Relaxed point defects in Co7NiSi16 (Fm-3m)

Each is one defect in a periodic cell, named by the atoms that it adds and removes. Nearby atoms may have rearranged, and its site needn't be the most stable one. Unless it was free, the lattice is the bulk crystal's, which may come from another functional.

Cu in place of one Co atom (Co27CuNi4Si64), relaxed in PBEsol:
96
Lattice="0 10.6346 0 -10.6346 0 0 0 0 10.6346" pbc="T T T"
Cu -10.632 0.002 0.001
Ni -5.315 0.001 0.001
Co -7.978 2.656 0.001
Co -2.652 2.656 0.001
Ni -10.632 5.319 0.001
Co -5.315 5.319 0.001
Co -7.978 7.982 0.001
Co -2.651 7.982 0.001
Si -6.647 1.346 1.346
Si -3.982 1.347 1.346
Si -9.287 3.986 1.346
Si -6.641 3.992 1.326
Si -3.988 3.993 1.326
Si -1.343 3.986 1.346
Si -6.641 6.645 1.326
Si -3.988 6.645 1.326
Si -9.287 6.651 1.346
Si -1.343 6.651 1.346
Si -6.647 9.291 1.346
Si -3.982 9.291 1.346
Si -9.267 1.367 1.366
Si -1.363 1.367 1.366
Si -9.267 9.271 1.366
Si -1.363 9.271 1.366
Co -7.978 0.001 2.655
Co -2.652 0.002 2.655
Co -10.632 2.656 2.655
Co -5.315 2.662 2.662
Co -7.971 5.319 2.662
Co -2.658 5.319 2.662
Co -10.632 7.982 2.655
Co -5.315 7.975 2.662
Si -9.287 1.346 3.986
Si -6.641 1.326 3.992
Si -3.988 1.326 3.992
Si -1.343 1.347 3.986
Si -9.307 3.993 3.992
Si -6.658 3.976 3.975
Si -3.972 3.976 3.975
Si -1.322 3.993 3.992
Si -9.307 6.645 3.992
Si -1.322 6.645 3.992
Si -6.658 6.662 3.975
Si -3.972 6.662 3.975
Si -9.287 9.291 3.986
Si -6.641 9.311 3.992
Si -3.988 9.311 3.992
Si -1.343 9.291 3.986
Ni -10.632 0.001 5.318
Co -5.315 0.002 5.318
Co -7.971 2.662 5.318
Co -2.658 2.663 5.318
Co -10.632 5.319 5.318
Ni -5.315 5.319 5.318
Co -7.971 7.975 5.318
Co -2.658 7.975 5.318
Si -6.641 1.326 6.644
Si -3.988 1.326 6.645
Si -9.307 3.993 6.645
Si -1.322 3.993 6.644
Si -9.307 6.645 6.645
Si -1.322 6.645 6.645
Si -6.641 9.311 6.644
Si -3.988 9.311 6.645
Si -9.287 1.346 6.651
Si -1.343 1.347 6.651
Si -6.658 3.976 6.661
Si -3.972 3.976 6.661
Si -6.658 6.662 6.661
Si -3.972 6.662 6.661
Si -9.287 9.291 6.651
Si -1.342 9.291 6.651
Co -7.978 0.001 7.981
Co -2.652 0.002 7.981
Co -10.632 2.656 7.981
Co -5.315 2.662 7.975
Co -7.971 5.319 7.975
Co -2.658 5.319 7.975
Co -10.632 7.982 7.981
Co -5.315 7.975 7.975
Si -6.647 1.346 9.29
Si -3.982 1.347 9.29
Si -9.267 1.367 9.27
Si -1.363 1.367 9.27
Si -9.287 3.986 9.29
Si -6.641 3.993 9.311
Si -3.988 3.993 9.311
Si -1.343 3.986 9.29
Si -6.641 6.645 9.311
Si -3.988 6.645 9.311
Si -9.287 6.651 9.29
Si -1.342 6.651 9.29
Si -9.267 9.271 9.27
Si -6.647 9.291 9.29
Si -3.982 9.291 9.29
Si -1.362 9.271 9.27

Cu in place of one Ni atom (Co28CuNi3Si64), relaxed in PBEsol:
96
Lattice="0 10.6346 0 -10.6346 0 0 0 0 10.6346" pbc="T T T"
Co -10.632 0.001 0.001
Ni -5.315 0.001 0.001
Co -7.975 2.659 0.001
Co -2.655 2.659 0.001
Ni -10.632 5.319 0.001
Co -5.315 5.319 0.001
Co -7.975 7.979 0.001
Co -2.655 7.979 0.001
Si -9.306 1.327 1.327
Si -6.658 1.344 1.344
Si -3.971 1.344 1.344
Si -1.323 1.327 1.327
Si -9.289 3.975 1.344
Si -6.642 3.991 1.321
Si -3.987 3.991 1.321
Si -1.34 3.975 1.344
Si -6.642 6.646 1.321
Si -3.987 6.646 1.321
Si -9.289 6.663 1.344
Si -1.34 6.663 1.344
Si -9.306 9.31 1.327
Si -6.658 9.293 1.344
Si -3.971 9.293 1.344
Si -1.323 9.31 1.327
Co -7.975 0.002 2.658
Co -2.655 0.001 2.658
Co -10.632 2.659 2.658
Co -5.315 2.66 2.66
Co -7.973 5.319 2.66
Co -2.656 5.319 2.66
Co -10.632 7.979 2.658
Co -5.315 7.977 2.66
Si -6.684 3.949 3.949
Si -3.945 3.949 3.948
Si -6.684 6.689 3.949
Si -3.945 6.689 3.948
Si -9.289 1.344 3.974
Si -6.642 1.322 3.991
Si -3.987 1.321 3.991
Si -1.34 1.344 3.974
Si -9.312 3.991 3.991
Si -1.317 3.991 3.991
Si -9.312 6.646 3.991
Si -1.317 6.646 3.991
Si -9.289 9.293 3.974
Si -6.642 9.316 3.991
Si -3.987 9.316 3.991
Si -1.34 9.293 3.974
Ni -10.632 0.001 5.318
Co -5.315 0.001 5.318
Co -7.973 2.661 5.318
Co -2.656 2.66 5.318
Co -10.632 5.319 5.318
Cu -5.314 5.319 5.318
Co -7.973 7.977 5.318
Co -2.656 7.977 5.318
Si -6.642 1.322 6.646
Si -3.987 1.321 6.646
Si -9.312 3.991 6.646
Si -1.317 3.991 6.646
Si -9.312 6.646 6.646
Si -1.318 6.646 6.645
Si -6.642 9.316 6.646
Si -3.988 9.316 6.645
Si -9.289 1.344 6.662
Si -1.34 1.344 6.662
Si -6.684 3.949 6.688
Si -3.945 3.949 6.688
Si -6.685 6.689 6.688
Si -3.945 6.689 6.688
Si -9.289 9.293 6.662
Si -1.34 9.293 6.662
Co -7.975 0.001 7.978
Co -2.655 0.001 7.978
Co -10.632 2.659 7.978
Co -5.315 2.66 7.977
Co -7.973 5.319 7.977
Co -2.656 5.319 7.977
Co -10.632 7.979 7.978
Co -5.315 7.977 7.977
Si -9.306 1.327 9.31
Si -6.658 1.344 9.293
Si -3.971 1.344 9.293
Si -1.323 1.327 9.31
Si -9.289 3.975 9.293
Si -6.642 3.991 9.315
Si -3.987 3.991 9.316
Si -1.34 3.975 9.293
Si -6.642 6.646 9.315
Si -3.988 6.646 9.315
Si -9.289 6.663 9.293
Si -1.34 6.663 9.293
Si -9.306 9.31 9.31
Si -6.658 9.293 9.293
Si -3.971 9.293 9.293
Si -1.323 9.31 9.31

Cu in place of one Si atom (Co28CuNi4Si63), relaxed in PBEsol:
96
Lattice="0 10.6346 0 -10.6346 0 0 0 0 10.6346" pbc="T T T"
Co 0.001 0.001 0.001
Co -7.977 2.658 0.001
Co -5.318 5.316 0.004
Si -9.31 1.325 1.325
Si -6.661 1.332 1.332
Si -3.965 1.332 1.332
Si -1.325 1.327 1.327
Si -9.302 3.974 1.332
Si -3.984 3.989 1.32
Si -1.343 3.974 1.343
Si -3.987 6.647 1.322
Si -9.302 6.67 1.332
Si -6.646 6.651 1.32
Si -1.346 6.661 1.344
Si -9.308 9.309 1.327
Si -6.661 9.291 1.343
Si -3.974 9.289 1.344
Si -1.327 9.308 1.326
Si -6.644 3.991 1.356
Co -5.282 2.616 2.616
Co -8.018 5.352 2.616
Co -7.977 0.001 2.658
Co 0.001 2.658 2.658
Co -2.66 5.318 2.658
Co -5.317 7.975 2.658
Co -0.003 7.979 2.657
Co -2.655 10.632 2.657
Si -9.302 1.332 3.974
Si -3.984 1.32 3.989
Si -1.343 1.343 3.974
Si -6.644 1.356 3.991
Si -9.278 3.991 3.991
Cu -6.639 3.996 3.996
Si -4.004 3.973 3.973
Si -1.328 3.991 3.991
Si -6.662 6.63 3.973
Si -1.326 6.644 3.991
Si -9.315 6.651 3.989
Si -3.966 6.669 3.971
Si -9.292 9.291 3.974
Si -6.644 9.307 3.991
Si -3.991 9.308 3.991
Si -1.344 9.291 3.973
Co -5.318 0.004 5.316
Co -2.66 2.658 5.318
Co -10.631 5.316 5.316
Co -7.977 7.975 5.318
Co -2.656 7.979 5.319
Ni -0.006 10.628 5.32
Co -8.018 2.616 5.352
Ni -5.272 5.363 5.363
Si -3.987 1.322 6.647
Si -6.662 3.973 6.63
Si -1.326 3.991 6.644
Si -9.313 6.647 6.647
Si -1.322 6.643 6.643
Si -6.644 9.308 6.644
Si -3.992 9.313 6.643
Si -9.302 1.332 6.67
Si -6.646 1.32 6.651
Si -1.346 1.344 6.661
Si -9.315 3.989 6.651
Si -3.966 3.971 6.669
Si -6.663 6.669 6.669
Si -3.956 6.678 6.678
Si -9.291 9.289 6.661
Si -1.344 9.29 6.662
Co -5.317 2.658 7.975
Co -0.003 2.657 7.979
Co -7.977 5.318 7.975
Co -2.656 5.319 7.979
Co -5.316 7.979 7.979
Co -0.001 7.977 7.977
Co -7.977 10.632 7.979
Co -2.657 10.633 7.977
Si -9.308 1.327 9.309
Si -6.661 1.343 9.291
Si -3.974 1.344 9.289
Si -1.327 1.326 9.308
Si -9.292 3.974 9.291
Si -6.644 3.991 9.307
Si -3.991 3.991 9.308
Si -1.344 3.973 9.291
Si -6.644 6.644 9.308
Si -3.992 6.643 9.313
Si -9.291 6.661 9.289
Si -1.344 6.662 9.29
Si -9.309 9.308 9.308
Si -6.662 9.291 9.291
Si -3.973 9.29 9.29
Si -1.325 9.31 9.31
Co -2.655 2.657 10.632
Ni -0.006 5.32 10.628
Co -7.977 7.979 10.632
Co -2.657 7.977 10.633
Ni -5.315 10.628 10.628
